Relaxed surfaces of Cs4Cd2GeSiTe8 (Cc)

Miller indices refer to the conventional cell with roughly a = 12.0 Å, b = 12.0 Å, c = 17.8 Å, beta = 99.7°. A slab's termination, or an adsorbate's site, needn't be the most stable one. Unless it was free, the lattice is the bulk crystal's, which may come from another functional.

A (10-1) slab (8 Cd, 16 Cs, 4 Ge, 4 Si and 32 Te atoms), relaxed in r2SCAN+rVV10 with the first 24 atoms held:
64
Lattice="11.9904 0 0 0 19.747 0 0 0 27.2019" pbc="T T F"
Te 5.026 3.084 11.857
Te 0.97 12.958 11.857
Cs 3.827 6.701 12.252
Cs 2.168 16.575 12.252
Te 9.914 6.357 12.387
Te 8.071 16.23 12.387
Cs 11.318 2.741 12.451
Cs 6.668 12.614 12.451
Cd 8.205 8.607 12.834
Cd 9.78 18.481 12.834
Te 8.084 0.901 13.497
Te 9.901 10.774 13.497
Te 2.136 0.334 13.705
Te 3.86 10.208 13.705
Cd 3.802 2.486 14.445
Cd 2.194 12.36 14.445
Cs 0.663 8.354 14.817
Cs 5.333 18.228 14.817
Te 2.052 4.719 14.931
Te 3.943 14.593 14.931
Cs 8.159 4.369 15.044
Cs 9.827 14.242 15.044
Te 7.025 7.994 15.414
Te 10.96 17.867 15.414
Te 10.236 7.27 8.105
Te 7.749 17.144 8.105
Cd 8.769 9.248 9.333
Cd 9.216 19.122 9.333
Cs 2.369 1.543 9.533
Te 7.977 1.864 9.453
Cs 3.627 11.417 9.533
Te 10.008 11.737 9.453
Cs 7.293 5.48 9.637
Cs 10.692 15.354 9.637
Te 1.257 5.141 10.061
Te 4.738 15.014 10.061
Ge 11.452 6.892 10.342
Ge 6.533 16.766 10.342
Te 6.403 9.042 10.682
Te 11.583 18.916 10.682
Te 0.86 9.077 10.994
Te 5.135 18.95 10.994
Si 6.665 1.207 11.465
Si 11.32 11.081 11.465
Ge 0.675 0.039 15.803
Ge 5.32 9.913 15.803
Te 11.131 2.13 16.32
Te 6.855 12.004 16.32
Te 5.598 2.057 16.602
Te 0.398 11.931 16.602
Si 0.55 4.214 16.916
Si 5.445 14.087 16.916
Te 10.797 5.918 17.196
Te 7.188 15.792 17.196
Cs 4.712 5.622 17.628
Cs 1.283 15.496 17.628
Cs 9.628 9.554 17.726
Cs 8.358 19.427 17.726
Cd 3.221 1.856 17.937
Te 3.941 9.209 17.851
Cd 2.775 11.729 17.937
Te 2.054 19.083 17.851
Te 1.725 3.855 19.094
Te 4.27 13.728 19.094

A (010) slab (8 Cd, 16 Cs, 4 Ge, 4 Si and 32 Te atoms), relaxed in r2SCAN+rVV10 with the first 32 atoms held:
64
Lattice="12.3477 0 0 -3.4719 17.6398 0 0 0 30.4304" pbc="T T F"
Cd 6.832 3.092 13.005
Cd 3.784 5.719 13.022
Cs 3.719 10.47 13.047
Te 9.859 10.102 13.139
Te 6.594 12.95 13.08
Te 0.488 13.549 13.126
Cs 3.429 15.952 13.052
Te -2.688 16.315 13.163
Te 8.861 1.384 14.185
Te 1.741 7.416 14.246
Te -0.829 4.455 14.425
Cs 8.291 6.843 14.542
Ge 8.317 11.673 14.476
Si -1.175 14.81 14.474
Cs 2.316 1.974 14.553
Te 5.31 4.399 14.867
Te 3.574 13.219 15.563
Cs 0.58 10.794 15.878
Cs 6.555 15.663 15.888
Ge 10.053 2.853 15.955
Si 0.561 5.99 15.956
Te -2.565 13.275 16.005
Te 7.125 10.204 16.245
Te 0.005 16.236 16.185
Te 11.595 1.282 17.291
Te 2.224 4.729 17.304
Te -0.952 7.496 17.267
Cs 5.455 1.65 17.383
Te 8.33 4.13 17.351
Cs 5.165 7.132 17.379
Cd 5.096 11.912 17.425
Cd 2.048 14.539 17.409
Te 2.291 1.639 8.407
Te 8.213 7.169 8.436
Te 5.339 4.476 8.687
Te -2.593 13.223 9.37
Ge 3.718 2.917 10.047
Cs 7.312 10.348 9.972
Cs -0.183 16.134 9.959
Si 6.88 5.938 10.081
Cs 11.461 1.981 10.711
Cs -0.898 6.87 10.681
Te 8.549 4.593 11.424
Te 2.002 4.281 11.462
Cd -1.445 12.197 11.63
Cd 8.584 14.252 11.62
Te 5.075 1.304 11.671
Te 5.55 7.485 11.652
Cd 0.291 3.377 18.8
Cd 10.32 5.432 18.81
Te 3.339 10.124 18.759
Te 3.814 16.305 18.779
Te 0.266 13.101 18.969
Te 6.813 13.413 19.006
Cs 9.725 10.801 19.719
Cs -2.634 15.69 19.75
Si 5.144 14.758 20.35
Ge 1.982 11.737 20.383
Cs 9.048 1.528 20.458
Cs 1.553 7.314 20.472
Te -0.857 4.403 21.061
Te 3.603 13.296 21.743
Te 0.555 10.459 22.024
Te 6.478 15.988 21.994

A (10-1) slab (8 Cd, 16 Cs, 4 Ge, 4 Si and 32 Te atoms), relaxed in r2SCAN+rVV10 with the first 24 atoms held:
64
Lattice="11.9904 0 0 0 19.747 0 0 0 27.4101" pbc="T T F"
Te 11.021 0.309 11.857
Te 6.965 10.183 11.857
Cs 9.823 3.926 12.252
Cs 8.163 13.799 12.252
Te 3.919 3.582 12.387
Te 2.076 13.455 12.387
Cs 0.673 9.839 12.451
Cs 5.322 19.713 12.451
Cd 2.21 5.832 12.834
Cd 3.785 15.706 12.834
Te 3.906 7.999 13.497
Te 2.089 17.873 13.497
Te 9.855 7.433 13.705
Te 8.131 17.306 13.705
Cd 8.189 9.584 14.445
Cd 9.797 19.458 14.445
Cs 6.658 5.579 14.817
Cs 11.328 15.453 14.817
Te 8.047 1.944 14.931
Te 9.938 11.818 14.931
Cs 2.163 1.594 15.044
Cs 3.832 11.467 15.044
Te 1.03 5.219 15.414
Te 4.965 15.092 15.414
Te 1.722 14.323 8.109
Cd 3.218 16.281 9.334
Te 4.15 8.792 9.382
Te 1.919 18.74 9.42
Te 6.641 2.53 9.514
Cs 1.692 2.611 9.536
Cd 3.159 6.204 9.591
Cs 9.659 8.573 9.585
Cs 8.256 18.689 9.583
Cs 4.642 12.499 9.651
Te 10.721 12.205 10.085
Ge 5.093 4.44 10.195
Ge 0.512 13.976 10.356
Te 0.555 6.126 10.529
Te 5.587 16.113 10.671
Te 6.894 6.257 11.049
Te 11.086 16.16 10.999
Si 5.393 8.263 11.487
Si 0.643 18.148 11.472
Ge 11.341 7.144 15.811
Ge 6.658 17.02 15.8
Te 5.123 19.114 16.307
Te 0.871 9.224 16.352
Te 11.6 19 16.593
Te 6.573 8.783 16.775
Si 6.53 1.448 16.915
Si 11.467 11.328 16.911
Te 4.8 3.16 17.192
Te 1.197 13.046 17.155
Cs 10.738 2.799 17.622
Cs 7.356 12.756 17.616
Cs 2.407 16.636 17.796
Te 9.989 6.377 17.858
Te 8.013 16.339 17.867
Cd 9.22 18.832 17.929
Cs 3.434 6.711 18.053
Cd 8.99 8.929 18.152
Te 4.789 10.206 18.323
Te 7.724 1.09 19.08
Te 10.35 11.049 19.142

A (001) slab (4 Cd, 8 Cs, 2 Ge, 2 Si and 16 Te atoms), relaxed in r2SCAN+rVV10 with the first 12 atoms held:
32
Lattice="8.6057 0 0 0.2527 8.602 0 0 0 31.4136" pbc="T T F"
Cd 3.677 6.629 12.627
Si 3.409 2.278 12.898
Cs 7.718 0.075 13.751
Cs 7.704 4.465 14.04
Te 3.064 4.327 14.325
Te 3.237 0.283 14.404
Te 7.865 2.174 17.01
Te 8.32 6.643 17.112
Cs 3.649 6.565 17.378
Cs 3.368 2.347 17.702
Ge 7.69 0.141 18.581
Cd 7.686 4.383 18.82
Te 3.391 0.398 8.112
Te 7.879 0.678 8.233
Cs 7.924 4.565 8.71
Cs 3.683 4.478 9.037
Ge 1.367 0.3 9.692
Cd 5.59 0.161 9.911
Te 1.358 6.712 11.023
Te 6.055 6.388 11.298
Te 1.342 2.383 11.366
Te 5.55 2.433 11.643
Te 5.723 8.58 19.847
Te 5.3 4.643 20.144
Te 1.209 0.082 20.173
Te 1.377 4.236 20.473
Cd 5.498 2.27 21.533
Si 1.127 2.113 21.774
Cs 7.676 6.544 22.406
Cs 3.426 6.409 22.766
Te 3.165 1.744 23.191
Te 7.748 2.014 23.291

A (11-2) slab (8 Cd, 16 Cs, 4 Ge, 4 Si and 32 Te atoms), relaxed in r2SCAN+rVV10 with the first 20 atoms held:
64
Lattice="8.6057 0 0 -1.9854 23.0168 0 0 0 30.4585" pbc="T T F"
Ge 6.697 7.026 12.579
Te 0.166 16.723 12.863
Te 4.646 17.009 13.045
Te 0.393 11.108 14.528
Cs 2.451 14.3 14.596
Cd 2.432 1.105 14.783
Cs 2.376 7.769 14.834
Cs 6.67 14.17 14.891
Te 4.305 11.113 15.048
Te 6.872 7.128 15.146
Te 2.244 3.916 15.371
Te 2.827 22.942 15.431
Cs 6.725 3.282 15.631
Cs 0.46 19.888 15.563
Cd 6.694 9.934 15.676
Cs 4.684 19.741 15.89
Te -1.882 22.942 15.85
Te 2.43 17.068 17.454
Te 6.998 17.315 17.627
Si 2.417 4.044 17.867
Te 2.568 17.339 8.671
Te 0.041 21.552 8.748
Cd 0.305 18.81 8.809
Cs 4.412 20.697 8.893
Te 6.476 17.499 9.264
Cs 0.181 14.473 9.495
Cs 4.412 14.41 10.108
Te 2.162 11.659 10.963
Te 6.712 11.91 11.213
Si 0.198 21.601 11.253
Cd 2.387 17.918 11.428
Te 4.505 7.844 11.522
Te 0.16 8.25 11.453
Cs 2.378 4.745 11.629
Ge 6.74 17.915 11.798
Te 1.815 0.94 11.924
Te 7.065 4.602 11.87
Si 0.126 10.701 12.095
Te 2.335 20.656 12.149
Cs 6.435 0.966 12.271
Te 6.73 20.493 12.335
Cd 4.452 10.49 12.357
Cd 4.638 0.563 18.116
Te 0.453 13.692 18.112
Cs 2.683 10.062 18.207
Te 4.719 13.432 18.301
Ge 0.373 0.388 18.352
Te 7.335 10.057 18.51
Te 2.042 6.391 18.575
Si 0.387 16.185 18.656
Te 4.533 3.228 18.906
Cs 6.697 6.285 18.879
Te 0.394 2.923 18.985
Cd 4.726 16.151 19.052
Ge 6.938 12.476 19.2
Te 0.44 22.119 19.253
Te 4.909 22.419 19.529
Cs 2.712 19.654 20.421
Cs -1.678 19.609 20.958
Te 0.63 16.569 21.117
Cs 2.683 13.387 21.587
Cd 6.82 15.25 21.667
Te 7.096 12.518 21.784
Te 4.561 16.727 21.81

A (11-1) slab (8 Cd, 16 Cs, 4 Ge, 4 Si and 32 Te atoms), relaxed in r2SCAN+rVV10 with the first 28 atoms held:
64
Lattice="8.6057 0 0 -2.2381 18.6922 0 0 0 31.7382" pbc="T T F"
Cd 2.116 12.94 12.706
Ge 6.482 12.757 12.906
Te 0.14 5.471 13.112
Te -0.086 11.312 13.534
Te 4.052 5.292 13.6
Si -0.074 16.375 13.745
Cd 6.441 3.967 13.772
Te 4.394 11.515 13.806
Cs 2.198 8.434 14.301
Te 2.058 15.249 14.342
Te 6.468 14.97 14.374
Cs 6.417 8.208 14.531
Te -0.419 18.399 15.206
Cs 4.22 18.176 15.43
Cs 2.403 3.329 16.308
Te 7.074 3.103 16.47
Cs 0.207 13.322 17.177
Te 4.488 6.323 17.355
Te 0.208 6.672 17.364
Cs 4.431 13.069 17.431
Cd 0.194 17.558 17.94
Ge 6.697 5.185 17.966
Te 2.177 10.016 17.952
Te 2.575 16.226 18.13
Te 6.746 10.187 18.201
Te 6.471 16.079 18.523
Si 0.139 8.803 18.806
Cd 4.496 8.594 19.028
Cs 2.141 0.659 7.978
Te 6.857 0.326 8.265
Te 4.283 3.475 9.13
Te -0.075 3.882 9.219
Cs -0.064 10.398 9.581
Ge 6.478 2.309 9.794
Te 2.336 13.333 9.905
Te 1.921 7.226 9.956
Cs 4.156 10.103 10.157
Te 6.47 7.38 10.276
Te 6.183 13.287 10.409
Cd 0.038 14.6 10.454
Si -0.117 5.949 10.69
Cd 4.215 5.653 10.863
Cs 4.14 16.584 11.14
Te -0.277 17.181 11.374
Cs 2.112 2.303 12.146
Te 6.571 1.551 12.294
Te 2.293 1.276 19.455
Cs 6.732 0.545 19.559
Te 6.92 4.337 20.406
Cs 2.465 4.96 20.569
Cd 2.386 15.882 20.867
Ge 6.729 15.63 21.028
Te 0.42 8.27 21.225
Cd 6.58 6.925 21.272
Te 0.178 14.125 21.441
Cs 2.459 11.407 21.624
Te 4.285 8.193 21.829
Te 4.644 14.311 21.798
Si 2.382 0.563 21.887
Cs 6.669 11.153 22.116
Te -1.865 17.79 22.504
Te 2.265 18.108 22.549
Te 1.986 2.474 23.391
Cs 6.667 2.185 23.748

A (021) slab (8 Cd, 16 Cs, 4 Ge, 4 Si and 32 Te atoms), relaxed in r2SCAN+rVV10 with the first 28 atoms held:
64
Lattice="12.3477 0 0 2.702 18.6308 0 0 0 29.9121" pbc="T T F"
Te 2.156 5.152 12.634
Te 3.485 18.037 12.591
Te 8.398 5.735 12.783
Si 4.999 16.19 13.348
Cs 6.754 11.936 13.384
Te 13.298 11.259 13.542
Cs 11.339 7.985 13.627
Te 5.221 8.366 13.638
Cd 6.832 3.638 13.862
Te 9.748 14.333 13.866
Te 3.609 14.244 14.303
Te 8.861 1.642 14.43
Cd 3.784 6.121 14.723
Cs 2.316 2.082 14.967
Cs 12.729 16.542 14.96
Cd 11.27 12.496 15.209
Te 6.179 16.99 15.426
Te 11.518 4.473 15.646
Te 5.31 4.277 16.046
Cd 8.222 14.989 16.039
Te 9.859 10.232 16.245
Cs 3.719 10.611 16.276
Te 1.741 7.334 16.428
Cs 8.291 6.695 16.525
Ge 10.053 2.463 16.578
Te 6.594 12.948 17.105
Te 11.595 0.546 17.338
Te 12.836 13.501 17.342
Te 3.515 16.289 7.929
Te 2.363 3.807 8.885
Cs 3.219 0.219 9.423
Cd 4.598 14.523 9.686
Te 5.499 6.274 9.964
Cd 2.441 16.586 10.403
Te 3.714 12.078 10.628
Ge 3.854 4.383 10.829
Cs 2.633 8.459 10.775
Te 8.096 9.218 10.876
Cs 10.417 12.077 10.895
Cs 11.403 3.382 11.357
Te 12.806 14.923 11.412
Te 6.566 15.426 11.546
Te 5.211 2.391 11.859
Si 6.775 7.404 11.875
Ge 2.162 13.21 12.343
Cs 9.217 17.753 12.769
Cs 5.906 0.823 17.024
Si 12.897 5.442 17.582
Ge 8.267 11.247 18.062
Te 9.849 16.199 18.07
Te 8.419 3.226 18.435
Te 2.18 3.761 18.471
Cs 3.605 15.28 18.561
Te 6.866 9.374 19.033
Cs 4.669 6.476 19.069
Cs 12.394 10.156 19.146
Si 11.185 14.284 19.073
Te 11.381 6.517 19.251
Cd 12.608 2.033 19.505
Te 9.622 12.464 19.98
Cd 10.453 4.094 20.227
Cs 11.793 18.449 20.499
Te 12.571 14.849 21.003
Te 11.553 2.333 21.984
